Relaxed crystal structures

Er2ZrS5 (Pnma), relaxed in r2SCAN:
{"group": "Pnma", "cell": {"a": 11.548, "b": 7.672, "c": 7.214}, "sites": [["Er", "8d", 0.1797, 0.0031, 0.0177], ["Zr", "4c", 0.4945, 0.25, 0.0782], ["S", "4c", 0.2088, 0.25, 0.3059], ["S", "4c", 0.3186, 0.25, 0.828], ["S", "4c", 0.4976, 0.25, 0.4508], ["S", "8d", 0.0971, 0.037, 0.6594]]}

BaZrS3 (Pnma), relaxed in r2SCAN:
{"group": "Pnma", "cell": {"a": 7.129, "b": 10.026, "c": 7.038}, "sites": [["Ba", "4c", 0.0465, 0.25, 0.9901], ["Zr", "4b", 0, 0, 0.5], ["S", "4c", 0.4942, 0.25, 0.0629], ["S", "8d", 0.2884, 0.0329, 0.7116]]}

ZrSnS3 (Pnma), relaxed in r2SCAN:
{"group": "Pnma", "cell": {"a": 9.467, "b": 3.742, "c": 14.101}, "sites": [["Sn", "4c", 0.5541, 0.25, 0.8309], ["Zr", "4c", 0.1584, 0.25, 0.0491], ["S", "4c", 0.2675, 0.25, 0.2144], ["S", "4c", 0.1753, 0.25, 0.4954], ["S", "4c", 0.0128, 0.25, 0.8941]]}
